Relaxed structures: Fm-3m CoSi2(111) on P42/mnm SnO2(100)

5 cells of CoSi2(111) on 4 of SnO2(100), with [1-21] along [001]; the film is strained by +1.3% and −1.4% in the plane and +0.2% along its normal. The learned potential PET-MAD placed the film on the substrate, for up to three pairs of terminations. DFT then relaxed up to 6 Å on each side of the interface, with the rest of the substrate held and the rest of the film rigid, and the same atoms of each slab alone.

The interface (20 Co, 64 O, 40 Si and 32 Sn atoms), relaxed in r2SCAN+rVV10:
156
Lattice="-6.4097 0 0 -3.2048 -9.5039 0 0 0 44.8" pbc="T T F"
O -6.411 -7.779 7.216
O -3.206 -7.779 7.216
O -6.411 -3.027 7.216
O -3.206 -3.027 7.216
Sn -8.013 -7.183 8.251
Sn -4.808 -7.183 8.251
Sn -4.808 -2.431 8.251
Sn -1.603 -2.431 8.251
O -6.41 -6.079 9.11
O -3.205 -6.079 9.11
O -6.41 -1.327 9.11
O -3.205 -1.327 9.11
O -8.013 -8.531 9.768
O -4.809 -8.531 9.768
O -4.809 -3.779 9.768
O -1.604 -3.779 9.768
Sn -6.411 -9.499 10.652
Sn -3.206 -9.499 10.652
Sn -6.411 -4.747 10.652
Sn -3.206 -4.747 10.652
O -8.013 -5.681 11.56
O -4.809 -5.681 11.56
O -4.809 -0.93 11.56
O -1.604 -0.93 11.56
O -6.41 -8.053 12.111
O -3.205 -8.053 12.111
O -6.41 -3.301 12.111
O -3.205 -3.301 12.111
Sn -8.012 -7.128 13.024
Sn -4.807 -7.128 13.024
Sn -4.807 -2.376 13.024
Sn -1.602 -2.376 13.024
O -6.41 -6.204 13.948
O -3.205 -6.204 13.948
O -6.41 -1.452 13.948
O -3.205 -1.452 13.948
O -8.012 -8.58 14.477
O -4.807 -8.58 14.477
O -4.807 -3.828 14.477
O -1.602 -3.828 14.477
Sn -6.41 -4.752 15.4
Sn -3.205 -4.752 15.4
Sn -3.205 0 15.4
Sn 0 0 15.4
O -8.012 -5.676 16.324
O -4.807 -5.676 16.324
O -4.807 -0.923 16.324
O -1.602 -0.923 16.324
O -6.41 -8.052 16.853
O -3.205 -8.052 16.853
O -6.41 -3.3 16.853
O -3.205 -3.3 16.853
Sn -8.012 -7.128 17.776
Sn -4.807 -7.128 17.776
Sn -4.807 -2.376 17.776
Sn -1.602 -2.376 17.776
O -6.41 -6.204 18.7
O -3.205 -6.204 18.7
O -6.41 -1.452 18.7
O -3.205 -1.452 18.7
O -8.012 -8.58 19.229
O -4.807 -8.58 19.229
O -4.807 -3.828 19.229
O -1.602 -3.828 19.229
Sn -6.41 -4.752 20.152
Sn -3.205 -4.752 20.152
Sn -3.205 0 20.152
Sn 0 0 20.152
O -1.609 -0.927 21.048
O -8.018 -5.686 21.051
O -4.797 -5.678 21.091
O -4.804 -0.909 21.072
O -6.386 -8.055 21.609
O -3.219 -8.07 21.641
O -6.408 -3.294 21.585
O -3.232 -3.277 21.583
Sn -8.006 -7.144 22.495
Sn -4.827 -2.356 22.525
Sn -1.606 -2.374 22.486
Sn -4.796 -7.112 22.577
O -6.442 -6.176 23.374
O -6.432 -1.383 23.362
O -3.136 -6.215 23.508
O -3.193 -1.489 23.469
O -7.954 -8.665 23.94
O -1.649 -3.885 23.864
O -4.86 -8.58 24.045
O -4.876 -3.857 23.953
Sn -9.586 -9.443 24.863
Sn -6.473 -4.833 24.88
Sn -3.26 -4.618 24.916
Sn -3.215 -0.127 24.988
O -4.785 -6.045 25.487
O -4.929 -1.526 25.584
O -1.438 -1.168 25.692
O -7.281 -6.731 26.022
Si -7.76 -7.961 26.985
Si -4.507 -6.231 27.098
Si -4.729 -2.251 27.066
Si -7.592 -4.16 27.19
Si -1.283 -0.598 27.283
Co -3.44 -4.187 27.519
Co -3.415 -8.147 27.686
Co -3.477 -0.281 27.732
Co -6.648 -6.143 27.883
Co -6.702 -2.383 28.255
Si -2.55 -2.296 28.43
Si -2.426 -6.115 28.497
Si -5.5 -4.299 28.539
Si -5.55 -8.018 28.557
Si -5.559 -0.451 28.642
Si -3.346 -8.001 30.041
Si -3.344 -4.187 29.966
Si -6.535 -6.077 30.125
Si -3.343 -0.368 30.065
Si -6.435 -2.24 30.375
Co -2.236 -2.301 30.701
Co -5.481 -7.987 30.84
Co -2.322 -6.066 30.786
Co -5.44 -4.188 30.85
Co -5.44 -0.335 30.913
Si -7.632 -7.926 31.614
Si -4.437 -6.098 31.624
Si -7.646 -4.204 31.621
Si -4.343 -2.28 31.637
Si -1.233 -0.365 31.627
Si -5.481 -7.972 33.144
Si -2.276 -6.071 33.144
Si -5.481 -4.17 33.144
Si -2.276 -2.27 33.144
Si -5.481 -0.369 33.144
Co -7.64 -7.973 33.915
Co -4.435 -6.072 33.915
Co -7.64 -4.171 33.915
Co -4.435 -2.27 33.915
Co -1.23 -0.369 33.915
Si -3.382 -7.972 34.691
Si -6.587 -6.071 34.691
Si -3.382 -4.17 34.691
Si -6.587 -2.269 34.691
Si -3.382 -0.368 34.691
Si -7.637 -7.978 36.211
Si -4.432 -6.077 36.211
Si -7.637 -4.176 36.211
Si -4.432 -2.275 36.211
Si -1.227 -0.374 36.211
Co -3.38 -7.979 36.99
Co -6.584 -6.079 36.99
Co -3.38 -4.178 36.99
Co -6.584 -2.277 36.99
Co -3.38 -0.376 36.99
Si -5.531 -7.975 37.611
Si -2.326 -6.075 37.611
Si -5.531 -4.174 37.611
Si -2.326 -2.273 37.611
Si -5.531 -0.372 37.611

The strained slab of Fm-3m CoSi2(111) alone (20 Co and 40 Si atoms), relaxed in r2SCAN+rVV10:
60
Lattice="-6.4097 0 0 -3.2048 -9.5039 0 0 0 24" pbc="T T F"
Si -7.629 -7.911 6.75
Si -4.424 -6.01 6.75
Si -7.628 -4.109 6.75
Si -4.424 -2.208 6.75
Si -1.219 -0.308 6.75
Co -3.373 -7.913 7.413
Co -6.578 -6.012 7.413
Co -3.373 -4.112 7.413
Co -6.578 -2.211 7.413
Co -3.373 -0.31 7.413
Si -5.529 -7.912 8.182
Si -2.324 -6.011 8.182
Si -5.529 -4.111 8.182
Si -2.324 -2.21 8.182
Si -5.529 -0.309 8.182
Si -3.374 -7.906 9.699
Si -6.579 -6.006 9.699
Si -3.374 -4.105 9.699
Si -6.579 -2.204 9.699
Si -3.374 -0.303 9.699
Co -5.529 -7.906 10.476
Co -2.324 -6.005 10.476
Co -5.529 -4.104 10.476
Co -2.324 -2.204 10.476
Co -5.529 -0.303 10.476
Si -7.686 -7.906 11.223
Si -4.481 -6.005 11.223
Si -7.686 -4.105 11.223
Si -4.481 -2.204 11.223
Si -1.276 -0.303 11.223
Si -5.561 -7.9 12.763
Si -2.357 -5.999 12.763
Si -5.561 -4.098 12.763
Si -2.357 -2.198 12.763
Si -5.561 -0.297 12.763
Co -7.721 -7.901 13.534
Co -4.516 -6 13.534
Co -7.721 -4.099 13.534
Co -4.516 -2.198 13.534
Co -1.311 -0.297 13.534
Si -3.463 -7.9 14.31
Si -6.668 -5.999 14.31
Si -3.463 -4.098 14.31
Si -6.668 -2.197 14.31
Si -3.463 -0.297 14.31
Si -7.718 -7.906 15.83
Si -4.513 -6.005 15.83
Si -7.718 -4.104 15.83
Si -4.513 -2.203 15.83
Si -1.308 -0.302 15.83
Co -3.46 -7.907 16.609
Co -6.665 -6.007 16.609
Co -3.46 -4.106 16.609
Co -6.665 -2.205 16.609
Co -3.46 -0.304 16.609
Si -5.612 -7.903 17.23
Si -2.407 -6.003 17.23
Si -5.612 -4.102 17.23
Si -2.407 -2.201 17.23
Si -5.612 -0.3 17.23
